Relaxed structures from a DFT study of N on O's site in amorphous In-Zn oxide (In:Zn = 1:2)

They can include metastable forms and reference structures, such as a clean host or a free molecule. Learned potentials proposed many of the starting structures, and made any amorphous part.

A periodic cell (In24NO83Zn48, charge -1), relaxed in r2SCAN:
156
Lattice="12.5277 0 0 0 12.5277 0 0 0 12.5277" pbc="T T T"
Zn 10.338 2.351 0.061
Zn 0.027 5.421 0.066
In 5.082 0.871 0.207
O 10.544 11.713 0.163
O 4.818 11.338 0.271
O 9.092 6.375 0.416
Zn 4.503 7.795 0.358
O 5.328 3.041 0.546
O 6.524 8.365 0.458
O 7.251 1.043 0.755
O 1.247 6.919 0.779
O 11.016 8.951 0.822
O 8.986 3.53 0.888
O 1.141 12.285 0.866
In 3.032 2.979 1.222
O 7.889 10.773 1.196
Zn 11.888 12.393 1.451
O 11.141 1.655 1.726
Zn 5.162 5.523 1.667
Zn 10.032 10.387 1.733
In 7.088 3.054 1.779
O 11.634 4.949 1.81
In 0.419 8.85 1.774
Zn 9.603 5.148 1.876
O 3.874 1.18 2.029
Zn 12.353 3.183 2.023
O 6.94 5.118 2.115
Zn 7.463 8.909 2.133
O 4.313 7.292 2.202
Zn 2.141 0.236 2.347
O 3.553 4.649 2.387
In 7.717 0.009 2.505
O 1.435 2.349 2.51
In 2.354 6.47 2.498
O 11.942 10.692 2.601
O 9.116 9.275 3.103
O 1.975 8.493 3.16
O 9.599 12.19 3.199
O 5.938 12.338 3.346
O 8.317 2.158 3.413
Zn 7.433 6.127 3.631
O 11.968 7.599 3.626
In 10.332 1.652 3.726
O 9.487 5.851 3.682
O 6.706 7.95 3.684
O 5.753 3.041 3.785
Zn 10.096 7.8 3.791
In 11.913 5.447 3.902
Zn 4.688 8.044 3.9
In 4.548 1.28 4.006
O 11.751 3.225 4.187
Zn 4.212 4.288 4.187
O 1.47 5.513 4.16
N 1.806 12.432 4.218
Zn 9.371 10.723 4.422
In 12.458 11.303 4.496
In 1.051 1.919 4.59
Zn 5.808 11.082 4.726
Zn 0.932 8.253 4.801
O 3.232 2.716 5.007
O 4.284 6.126 5.042
O 4.55 9.623 4.985
O 11.586 0.649 5.118
In 7.451 3.155 5.083
Zn 7.564 8.665 5.274
In 2.869 10.933 5.336
O 7.187 5.329 5.441
O 7.614 10.669 5.362
O 9.285 7.822 5.623
O 4.475 12.397 5.583
O 1.019 9.985 5.655
Zn 2.435 5.785 5.826
O 10.665 10.581 5.816
O 11.352 5.478 5.959
O 9.322 3.48 6.142
In 9.232 5.703 6.098
Zn 11.477 3.514 6.43
O 1.455 7.332 6.496
O 6.857 1.852 6.559
O 0.745 2.583 6.583
In 5.6 6.386 6.645
Zn 11.071 12.259 6.83
O 6.448 8.301 6.851
Zn 10.188 9 6.86
Zn 5.375 0.65 7.066
In 2.811 2.722 7.071
Zn 5.13 9.695 7.141
Zn 12.34 6.645 7.179
In 8.064 11.392 7.279
O 3.298 10.187 7.369
O 2.77 4.779 7.477
O 9.414 0.306 7.615
Zn 9.127 2.225 7.72
Zn 2.429 8.342 7.84
O 6.072 11.488 7.834
Zn 6.233 3.146 7.958
O 4.596 2.148 8.072
O 8.798 6.391 8.066
O 11.401 8.183 8.106
O 0.019 11.818 8.067
O 2.385 0.855 8.188
O 11.084 2.562 8.25
O 5.954 5.042 8.162
O 4.14 7.381 8.194
O 8.769 9.654 8.17
Zn 7.69 8.002 8.42
In 0.356 1.463 8.531
In 2.084 11.314 8.624
O 12.052 5.364 8.656
Zn 12.109 9.897 8.812
Zn 4.058 5.473 8.933
O 7.856 2.953 9.035
Zn 1.358 4.931 8.995
Zn 7.818 5.02 9.203
O 1.396 9.279 9.262
O 1.561 3.037 9.504
In 10.58 6.762 9.506
Zn 11.118 3.825 9.71
Zn 6.021 11.797 9.768
In 3.594 1.95 9.932
O 6.572 7.591 9.907
Zn 4.78 8.268 9.857
O 9.658 4.986 10.135
O 2.238 6.244 10.127
Zn 9.158 9.938 10.104
O 10.975 10.677 10.196
O 4.13 4.017 10.277
O 5.299 10.129 10.322
O 2.852 11.87 10.435
Zn 7.643 1.721 10.476
O 5.808 1.021 10.598
O 0.113 0.96 10.664
O 9.297 8.079 10.72
Zn 10.932 0.06 10.753
O 7.854 11.244 10.798
O 7.215 5.025 11.132
O 9.405 1.281 11.187
O 11.98 6.86 11.213
In 1.425 7.929 11.162
Zn 0.776 2.8 11.312
O 3.519 8.519 11.438
Zn 3.602 10.47 11.482
O 11.565 3.621 11.65
Zn 5.547 4.279 11.562
Zn 2.971 5.174 11.561
In 7.54 7.067 11.632
Zn 1.671 0.152 11.686
O 3.106 1.642 11.938
Zn 9.009 4.609 11.851
Zn 11.723 10.199 11.934
In 6.48 10.294 12.135
O 4.608 5.89 12.346
Zn 10.491 7.51 12.308
O 0.96 9.613 12.316
Zn 8.661 12.291 12.299
O 1.663 4.09 12.522

A periodic cell (In24NO83Zn48, charge -1), relaxed in HSE06:
156
Lattice="12.5277 0 0 0 12.5277 0 0 0 12.5277" pbc="T T T"
O 1.674 4.07 0.001
Zn 10.334 2.36 0.066
Zn 0.032 5.412 0.072
In 5.094 0.889 0.19
O 10.554 11.705 0.17
O 4.835 11.362 0.268
O 9.081 6.385 0.415
Zn 4.512 7.786 0.366
O 6.533 8.374 0.445
O 5.346 3.043 0.545
O 7.255 1.049 0.77
O 1.251 6.9 0.779
O 11.011 8.938 0.842
O 8.98 3.539 0.878
O 1.159 12.296 0.863
In 3.033 2.971 1.229
O 7.883 10.778 1.201
Zn 11.908 12.392 1.441
O 11.145 1.653 1.729
Zn 5.15 5.511 1.672
In 7.098 3.054 1.781
O 11.641 4.942 1.827
In 0.413 8.837 1.769
Zn 10.046 10.389 1.754
Zn 9.613 5.151 1.871
O 3.891 1.191 2.025
Zn 12.356 3.174 2.049
O 6.925 5.1 2.132
Zn 7.471 8.912 2.129
O 4.301 7.285 2.212
Zn 2.165 0.233 2.343
O 3.544 4.639 2.39
In 7.71 0.006 2.497
O 1.447 2.349 2.523
In 2.352 6.464 2.493
O 11.951 10.693 2.601
O 1.958 8.479 3.134
O 9.115 9.278 3.113
O 9.577 12.194 3.201
O 8.332 2.174 3.417
O 5.951 12.354 3.359
Zn 7.437 6.12 3.633
O 11.961 7.585 3.637
In 10.335 1.639 3.712
O 9.482 5.852 3.676
O 6.707 7.949 3.678
O 5.76 3.034 3.793
Zn 10.09 7.794 3.798
In 11.922 5.447 3.906
Zn 4.697 8.05 3.899
In 4.559 1.288 3.999
O 11.753 3.211 4.189
Zn 4.21 4.277 4.186
O 1.472 5.527 4.155
N 1.807 12.43 4.217
Zn 9.369 10.731 4.43
In 12.471 11.305 4.482
In 1.059 1.9 4.587
Zn 5.807 11.097 4.731
Zn 0.935 8.252 4.788
O 3.238 2.704 5.014
O 4.541 9.64 4.979
O 11.582 0.633 5.095
In 7.457 3.154 5.078
O 4.29 6.114 5.06
Zn 7.56 8.661 5.271
In 2.869 10.953 5.338
O 7.196 5.32 5.444
O 7.61 10.664 5.371
O 9.275 7.81 5.628
O 1.033 9.992 5.621
O 4.473 12.415 5.575
Zn 2.436 5.8 5.83
O 10.674 10.572 5.81
O 11.345 5.468 5.95
O 9.316 3.484 6.141
In 9.232 5.696 6.098
Zn 11.476 3.496 6.408
O 1.442 7.335 6.498
O 6.841 1.88 6.551
O 0.753 2.557 6.572
In 5.611 6.377 6.639
O 6.433 8.288 6.841
Zn 11.069 12.25 6.818
Zn 10.174 8.997 6.858
Zn 5.375 0.66 7.063
In 2.807 2.717 7.063
Zn 5.11 9.689 7.125
Zn 12.319 6.65 7.173
In 8.054 11.382 7.279
O 3.282 10.212 7.364
O 2.757 4.766 7.474
O 9.396 0.298 7.576
Zn 9.127 2.221 7.709
Zn 2.421 8.35 7.839
O 6.076 11.498 7.833
Zn 6.225 3.145 7.967
O 4.579 2.154 8.078
O 5.945 5.046 8.15
O 8.799 6.383 8.058
O 11.384 8.184 8.11
O 0.023 11.833 8.069
O 2.381 0.867 8.213
O 11.095 2.554 8.245
O 4.135 7.395 8.196
O 8.756 9.657 8.166
Zn 7.686 7.991 8.406
In 0.362 1.467 8.537
In 2.078 11.322 8.631
O 12.05 5.377 8.658
Zn 12.114 9.892 8.824
Zn 4.051 5.476 8.915
O 7.859 2.952 9.031
Zn 1.354 4.938 8.995
Zn 7.824 5.018 9.201
O 1.396 9.283 9.264
O 1.552 3.044 9.51
In 10.586 6.762 9.511
Zn 11.113 3.834 9.7
Zn 6.018 11.79 9.773
In 3.572 1.992 9.926
O 6.58 7.606 9.909
Zn 4.781 8.268 9.872
O 9.661 4.997 10.135
O 2.227 6.248 10.138
Zn 9.161 9.935 10.096
O 10.978 10.671 10.203
O 4.131 4.032 10.275
O 5.305 10.127 10.341
O 2.834 11.839 10.439
Zn 7.659 1.715 10.469
O 5.831 1.017 10.601
O 0.117 0.964 10.662
O 9.302 8.074 10.714
Zn 10.944 0.053 10.764
O 7.855 11.227 10.813
O 7.21 5.052 11.125
O 9.41 1.267 11.199
O 11.978 6.864 11.217
In 1.429 7.925 11.171
Zn 0.765 2.806 11.313
O 3.517 8.518 11.453
Zn 3.617 10.47 11.492
O 11.561 3.625 11.647
Zn 5.546 4.296 11.568
Zn 2.966 5.175 11.562
In 7.548 7.085 11.62
Zn 1.682 0.163 11.679
O 3.13 1.646 11.922
Zn 8.995 4.636 11.851
Zn 11.71 10.182 11.947
In 6.478 10.303 12.144
Zn 10.486 7.513 12.305
O 0.942 9.584 12.326
Zn 8.669 12.276 12.302
O 4.6 5.886 12.358

A periodic cell (In24O84Zn48), relaxed in r2SCAN:
156
Lattice="12.5277 0 0 0 12.5277 0 0 0 12.5277" pbc="T T T"
Zn 0.071 5.422 0.049
Zn 10.386 2.372 0.06
O 10.581 11.754 0.181
In 5.145 0.884 0.335
O 4.813 11.368 0.274
O 9.138 6.381 0.379
Zn 4.505 7.871 0.366
O 6.552 8.409 0.463
O 5.349 3.074 0.576
O 7.302 1.102 0.78
O 1.289 6.934 0.758
O 11.032 8.962 0.84
O 9.041 3.559 0.88
O 1.222 12.277 0.889
O 7.923 10.838 1.198
In 3.092 3.016 1.271
Zn 11.956 12.431 1.428
O 11.193 1.677 1.726
Zn 5.188 5.598 1.701
Zn 10.07 10.424 1.74
In 7.138 3.13 1.785
O 11.692 4.979 1.802
In 0.448 8.874 1.761
Zn 9.662 5.188 1.856
Zn 12.395 3.21 2.034
O 6.994 5.209 2.045
Zn 7.489 8.945 2.133
O 3.952 1.234 2.166
O 4.318 7.346 2.206
Zn 2.222 0.348 2.324
O 3.573 4.705 2.401
In 7.817 0.076 2.516
In 2.365 6.509 2.508
O 1.472 2.34 2.558
O 12.004 10.733 2.577
O 9.142 9.314 3.093
O 1.986 8.53 3.159
O 9.674 12.221 3.26
O 8.372 2.206 3.429
O 6.053 12.423 3.396
Zn 7.472 6.159 3.606
O 11.991 7.639 3.641
In 10.389 1.69 3.739
O 5.82 3.197 3.718
O 9.528 5.881 3.668
O 6.727 7.978 3.678
Zn 10.116 7.838 3.791
In 11.923 5.485 3.908
Zn 4.711 8.052 3.917
In 4.761 1.407 4.119
O 11.768 3.27 4.16
Zn 4.207 4.334 4.207
O 1.486 5.541 4.174
O 1.772 12.459 4.187
Zn 9.336 10.734 4.443
In 12.396 11.307 4.486
In 1.068 2.014 4.628
Zn 5.808 11.073 4.662
Zn 0.965 8.277 4.804
O 3.266 2.72 5.041
O 4.557 9.64 4.981
O 11.713 0.684 5.118
In 7.487 3.217 5.085
O 4.29 6.163 5.059
Zn 7.566 8.66 5.287
O 7.217 5.385 5.427
O 7.596 10.659 5.367
In 2.884 10.963 5.385
O 4.424 12.373 5.51
O 9.304 7.856 5.625
O 1.054 10.068 5.6
O 10.684 10.592 5.799
Zn 2.442 5.797 5.853
O 11.356 5.525 5.971
In 9.243 5.748 6.106
O 9.315 3.512 6.193
O 6.438 1.937 6.306
Zn 11.509 3.616 6.521
O 1.469 7.372 6.501
O 0.749 2.736 6.57
In 5.618 6.381 6.656
Zn 11.061 12.267 6.83
O 6.465 8.296 6.867
Zn 10.207 9.018 6.874
Zn 5.206 0.57 7.098
In 2.811 2.705 7.133
Zn 5.134 9.665 7.139
Zn 12.373 6.657 7.205
In 8.035 11.393 7.278
O 9.347 0.374 7.412
O 3.311 10.157 7.382
O 2.82 4.785 7.493
O 2.209 0.654 7.607
Zn 9.209 2.267 7.775
O 6.051 11.503 7.847
Zn 6.142 3.093 7.882
Zn 2.454 8.33 7.878
O 5.953 4.998 8.144
O 8.798 6.392 8.082
O 11.4 8.166 8.123
O 12.441 11.77 8.129
O 4.52 2.029 8.198
O 4.166 7.389 8.222
O 8.781 9.679 8.17
O 11.134 2.526 8.274
Zn 7.709 8.012 8.442
In 0.404 1.404 8.469
O 12.11 5.309 8.643
In 2.048 11.313 8.573
O 7.785 2.889 8.948
Zn 12.08 9.874 8.867
Zn 1.419 4.875 9.003
Zn 4.089 5.498 8.961
Zn 7.809 4.974 9.17
O 1.398 9.298 9.269
O 1.731 2.9 9.437
In 10.585 6.718 9.504
Zn 11.188 3.793 9.735
Zn 6.04 11.847 9.783
O 6.581 7.619 9.925
Zn 4.799 8.304 9.88
In 3.777 2.018 10.133
O 9.678 4.907 10.086
O 2.244 6.232 10.139
Zn 9.143 9.938 10.118
O 10.947 10.683 10.232
O 4.184 4.081 10.339
O 5.321 10.174 10.331
O 2.898 12.017 10.322
Zn 7.671 1.749 10.482
O 0.175 0.953 10.639
O 5.836 1.054 10.675
O 9.312 8.071 10.7
Zn 10.982 0.075 10.754
O 7.865 11.282 10.798
O 7.254 5.039 11.106
O 9.443 1.31 11.172
O 11.996 6.854 11.196
In 1.442 7.946 11.159
Zn 0.866 2.782 11.278
O 3.523 8.591 11.433
Zn 3.626 10.563 11.406
O 11.657 3.608 11.645
Zn 5.597 4.349 11.632
Zn 3.005 5.242 11.616
In 7.554 7.084 11.643
Zn 1.718 0.142 11.689
Zn 9.041 4.625 11.83
Zn 11.718 10.208 11.944
O 3.146 1.626 12.062
In 6.495 10.337 12.151
Zn 10.523 7.541 12.287
O 0.96 9.636 12.301
Zn 8.698 12.319 12.292
O 4.648 5.964 12.366
O 1.719 4.076 12.516
